Relaxed structures from a DFT study of Cu(CH3) adsorbed on Cu(111)

They can include metastable forms and reference structures, such as a clean host or a free molecule. Learned potentials proposed many of the starting structures, and made any amorphous part.

A slab (CCu65H3), relaxed in rev-vdW-DF2 with the first 32 atoms held:
69
Lattice="10.2041 0 0 -5.102 8.837 0 0 0 22.5" pbc="T T F"
Cu 1.276 0.736 6
Cu 3.826 0.736 6
Cu 6.378 0.736 6
Cu 8.929 0.736 6
Cu 0 2.946 6
Cu 2.551 2.946 6
Cu 5.102 2.946 6
Cu 7.653 2.946 6
Cu -1.276 5.155 6
Cu 1.275 5.155 6
Cu 3.826 5.155 6
Cu 6.378 5.155 6
Cu -2.551 7.364 6
Cu 0 7.364 6
Cu 2.551 7.364 6
Cu 5.102 7.364 6
Cu 0 0 8.083
Cu 2.551 0 8.083
Cu 5.102 0 8.083
Cu 7.653 0 8.083
Cu -1.276 2.209 8.083
Cu 1.275 2.209 8.083
Cu 3.826 2.209 8.083
Cu 6.378 2.209 8.083
Cu -2.551 4.418 8.083
Cu 0 4.418 8.083
Cu 2.551 4.418 8.083
Cu 5.102 4.418 8.083
Cu -3.827 6.628 8.083
Cu -1.276 6.628 8.083
Cu 1.276 6.628 8.083
Cu 3.826 6.628 8.083
Cu 2.517 1.492 10.149
Cu 7.62 1.492 10.15
Cu 1.242 3.7 10.145
Cu 3.794 3.701 10.145
Cu -2.585 5.911 10.146
Cu -0.035 5.911 10.144
Cu 2.518 5.911 10.145
Cu 5.07 5.912 10.147
Cu -3.86 8.12 10.145
Cu -1.309 8.12 10.146
Cu -0.034 1.494 10.155
Cu 5.068 1.494 10.155
Cu -1.307 3.7 10.155
Cu 6.342 3.701 10.155
Cu 1.244 8.119 10.155
Cu 3.791 8.119 10.155
Cu 1.232 0.753 12.207
Cu 3.787 0.753 12.206
Cu 6.339 0.759 12.212
Cu 8.887 0.759 12.215
Cu 2.51 2.946 12.207
Cu -0.038 2.97 12.226
Cu 5.06 2.97 12.223
Cu 7.613 2.967 12.213
Cu -1.322 5.18 12.206
Cu 1.216 5.19 12.202
Cu 3.805 5.19 12.204
Cu 6.343 5.18 12.206
Cu -2.592 7.388 12.207
Cu -0.046 7.392 12.207
Cu 2.51 7.383 12.228
Cu 5.066 7.393 12.209
Cu 2.513 4.435 14.106
C 2.628 4.231 16.009
H 3.528 3.645 16.235
H 1.721 3.71 16.346
H 2.691 5.239 16.443

A slab (CCu65H3), relaxed in rev-vdW-DF2 with the first 32 atoms held:
69
Lattice="10.2041 0 0 -5.102 8.837 0 0 0 22.5" pbc="T T F"
Cu 1.276 0.736 6
Cu 3.826 0.736 6
Cu 6.378 0.736 6
Cu 8.929 0.736 6
Cu 0 2.946 6
Cu 2.551 2.946 6
Cu 5.102 2.946 6
Cu 7.653 2.946 6
Cu -1.276 5.155 6
Cu 1.275 5.155 6
Cu 3.826 5.155 6
Cu 6.378 5.155 6
Cu -2.551 7.364 6
Cu 0 7.364 6
Cu 2.551 7.364 6
Cu 5.102 7.364 6
Cu 0 0 8.083
Cu 2.551 0 8.083
Cu 5.102 0 8.083
Cu 7.653 0 8.083
Cu -1.276 2.209 8.083
Cu 1.275 2.209 8.083
Cu 3.826 2.209 8.083
Cu 6.378 2.209 8.083
Cu -2.551 4.418 8.083
Cu 0 4.418 8.083
Cu 2.551 4.418 8.083
Cu 5.102 4.418 8.083
Cu -3.827 6.628 8.083
Cu -1.276 6.628 8.083
Cu 1.276 6.628 8.083
Cu 3.826 6.628 8.083
Cu -0.034 1.491 10.145
Cu 2.518 1.492 10.145
Cu -1.31 3.702 10.144
Cu 1.243 3.703 10.145
Cu 3.793 3.702 10.149
Cu 6.344 3.702 10.146
Cu -2.585 5.911 10.146
Cu 5.068 5.911 10.145
Cu -3.861 8.118 10.147
Cu 1.242 8.12 10.149
Cu 5.067 1.492 10.155
Cu 7.622 1.491 10.155
Cu -0.032 5.91 10.155
Cu 2.515 5.91 10.155
Cu -1.31 8.122 10.155
Cu 3.793 8.122 10.155
Cu 1.233 0.738 12.204
Cu 3.784 0.761 12.223
Cu 6.338 0.758 12.212
Cu 8.892 0.763 12.229
Cu -0.061 2.98 12.202
Cu 2.53 2.981 12.207
Cu 5.068 2.971 12.206
Cu 7.606 2.971 12.207
Cu -1.321 5.183 12.206
Cu 1.235 5.176 12.226
Cu 3.79 5.184 12.207
Cu 6.337 5.179 12.207
Cu -2.591 7.382 12.206
Cu -0.039 7.388 12.212
Cu 2.51 7.389 12.215
Cu 5.059 7.381 12.209
Cu 1.241 2.237 14.107
C 1.482 2.283 16.008
H 2.44 1.799 16.242
H 1.484 3.336 16.321
H 0.641 1.736 16.458

A slab (CCu65H3), relaxed in rev-vdW-DF2 with the first 32 atoms held:
69
Lattice="10.2041 0 0 -5.102 8.837 0 0 0 22.5" pbc="T T F"
Cu 1.276 0.736 6
Cu 3.826 0.736 6
Cu 6.378 0.736 6
Cu 8.929 0.736 6
Cu 0 2.946 6
Cu 2.551 2.946 6
Cu 5.102 2.946 6
Cu 7.653 2.946 6
Cu -1.276 5.155 6
Cu 1.275 5.155 6
Cu 3.826 5.155 6
Cu 6.378 5.155 6
Cu -2.551 7.364 6
Cu 0 7.364 6
Cu 2.551 7.364 6
Cu 5.102 7.364 6
Cu 0 0 8.083
Cu 2.551 0 8.083
Cu 5.102 0 8.083
Cu 7.653 0 8.083
Cu -1.276 2.209 8.083
Cu 1.275 2.209 8.083
Cu 3.826 2.209 8.083
Cu 6.378 2.209 8.083
Cu -2.551 4.418 8.083
Cu 0 4.418 8.083
Cu 2.551 4.418 8.083
Cu 5.102 4.418 8.083
Cu -3.827 6.628 8.083
Cu -1.276 6.628 8.083
Cu 1.276 6.628 8.083
Cu 3.826 6.628 8.083
Cu -0.034 1.493 10.142
Cu 2.519 1.494 10.148
Cu 5.069 1.494 10.148
Cu -1.31 3.701 10.15
Cu 1.243 3.702 10.149
Cu -2.586 5.91 10.148
Cu 2.518 5.91 10.147
Cu -3.861 8.117 10.148
Cu 3.793 8.119 10.149
Cu 7.62 1.493 10.15
Cu 3.791 3.701 10.154
Cu 6.345 3.701 10.154
Cu -0.033 5.91 10.15
Cu 5.068 5.913 10.154
Cu -1.309 8.12 10.15
Cu 1.243 8.12 10.15
Cu 1.253 0.75 12.2
Cu 3.792 0.759 12.207
Cu 6.332 0.759 12.205
Cu 8.871 0.75 12.21
Cu -0.041 2.989 12.209
Cu 2.508 2.967 12.227
Cu 5.06 2.97 12.211
Cu 7.613 2.969 12.223
Cu -1.318 5.184 12.205
Cu 1.237 5.184 12.208
Cu 3.785 5.179 12.212
Cu 6.336 5.179 12.211
Cu -2.588 7.383 12.207
Cu -0.041 7.388 12.211
Cu 2.507 7.383 12.208
Cu 5.062 7.391 12.227
Cu -0.034 1.494 14.115
C -0.161 1.553 16.027
H -1.095 2.069 16.289
H -0.165 0.517 16.392
H 0.714 2.103 16.401

A slab (CCu65H3), relaxed in rev-vdW-DF2 with the first 32 atoms held:
69
Lattice="10.2041 0 0 -5.102 8.837 0 0 0 22.5" pbc="T T F"
Cu 1.276 0.736 6
Cu 3.826 0.736 6
Cu 6.378 0.736 6
Cu 8.929 0.736 6
Cu 0 2.946 6
Cu 2.551 2.946 6
Cu 5.102 2.946 6
Cu 7.653 2.946 6
Cu -1.276 5.155 6
Cu 1.275 5.155 6
Cu 3.826 5.155 6
Cu 6.378 5.155 6
Cu -2.551 7.364 6
Cu 0 7.364 6
Cu 2.551 7.364 6
Cu 5.102 7.364 6
Cu 0 0 8.083
Cu 2.551 0 8.083
Cu 5.102 0 8.083
Cu 7.653 0 8.083
Cu -1.276 2.209 8.083
Cu 1.275 2.209 8.083
Cu 3.826 2.209 8.083
Cu 6.378 2.209 8.083
Cu -2.551 4.418 8.083
Cu 0 4.418 8.083
Cu 2.551 4.418 8.083
Cu 5.102 4.418 8.083
Cu -3.827 6.628 8.083
Cu -1.276 6.628 8.083
Cu 1.276 6.628 8.083
Cu 3.826 6.628 8.083
Cu 2.517 1.491 10.145
Cu 5.069 1.492 10.145
Cu -1.309 3.702 10.146
Cu 1.241 3.702 10.144
Cu 3.794 3.702 10.145
Cu 6.345 3.703 10.148
Cu -2.585 5.911 10.145
Cu -0.034 5.911 10.146
Cu -1.31 8.119 10.148
Cu 3.793 8.12 10.15
Cu -0.032 1.491 10.155
Cu 7.618 1.492 10.155
Cu 2.52 5.91 10.155
Cu 5.066 5.91 10.155
Cu -3.86 8.122 10.155
Cu 1.241 8.122 10.155
Cu 3.785 0.738 12.206
Cu 1.238 0.762 12.227
Cu 6.336 0.761 12.223
Cu 8.889 0.758 12.212
Cu -0.047 2.971 12.207
Cu 2.49 2.981 12.202
Cu 5.081 2.981 12.206
Cu 7.619 2.971 12.206
Cu -1.316 5.179 12.207
Cu 1.23 5.183 12.207
Cu 3.786 5.175 12.227
Cu 6.341 5.184 12.208
Cu -2.594 7.381 12.208
Cu -0.039 7.381 12.206
Cu 2.512 7.388 12.212
Cu 5.061 7.388 12.215
Cu 3.789 2.232 14.107
C 3.953 2.135 16.015
H 4.746 1.414 16.252
H 2.984 1.804 16.413
H 4.209 3.14 16.378

A slab (CCu65H3), relaxed in rev-vdW-DF2 with the first 32 atoms held:
69
Lattice="10.2041 0 0 -5.102 8.837 0 0 0 22.5" pbc="T T F"
Cu 1.276 0.736 6
Cu 3.826 0.736 6
Cu 6.378 0.736 6
Cu 8.929 0.736 6
Cu 0 2.946 6
Cu 2.551 2.946 6
Cu 5.102 2.946 6
Cu 7.653 2.946 6
Cu -1.276 5.155 6
Cu 1.275 5.155 6
Cu 3.826 5.155 6
Cu 6.378 5.155 6
Cu -2.551 7.364 6
Cu 0 7.364 6
Cu 2.551 7.364 6
Cu 5.102 7.364 6
Cu 0 0 8.083
Cu 2.551 0 8.083
Cu 5.102 0 8.083
Cu 7.653 0 8.083
Cu -1.276 2.209 8.083
Cu 1.275 2.209 8.083
Cu 3.826 2.209 8.083
Cu 6.378 2.209 8.083
Cu -2.551 4.418 8.083
Cu 0 4.418 8.083
Cu 2.551 4.418 8.083
Cu 5.102 4.418 8.083
Cu -3.827 6.628 8.083
Cu -1.276 6.628 8.083
Cu 1.276 6.628 8.083
Cu 3.826 6.628 8.083
Cu -0.034 1.491 10.145
Cu 2.518 1.492 10.145
Cu -1.31 3.702 10.145
Cu 1.242 3.703 10.145
Cu 3.793 3.703 10.148
Cu 6.343 3.702 10.146
Cu -2.585 5.911 10.146
Cu 5.068 5.911 10.145
Cu -3.861 8.119 10.148
Cu 1.242 8.12 10.15
Cu 5.067 1.492 10.155
Cu 7.621 1.491 10.155
Cu -0.032 5.91 10.155
Cu 2.515 5.91 10.155
Cu -1.31 8.122 10.155
Cu 3.793 8.122 10.155
Cu 1.234 0.738 12.206
Cu 3.784 0.761 12.223
Cu 6.337 0.758 12.212
Cu 8.89 0.762 12.227
Cu -0.061 2.981 12.201
Cu 2.529 2.981 12.206
Cu 5.067 2.971 12.206
Cu 7.605 2.971 12.207
Cu -1.322 5.183 12.206
Cu 1.234 5.176 12.226
Cu 3.79 5.184 12.208
Cu 6.336 5.179 12.207
Cu -2.591 7.382 12.206
Cu -0.039 7.388 12.212
Cu 2.51 7.388 12.215
Cu 5.059 7.381 12.208
Cu 1.231 2.236 14.107
C 1.324 2.196 16.022
H 2.24 1.66 16.305
H 0.429 1.675 16.387
H 1.349 3.236 16.375
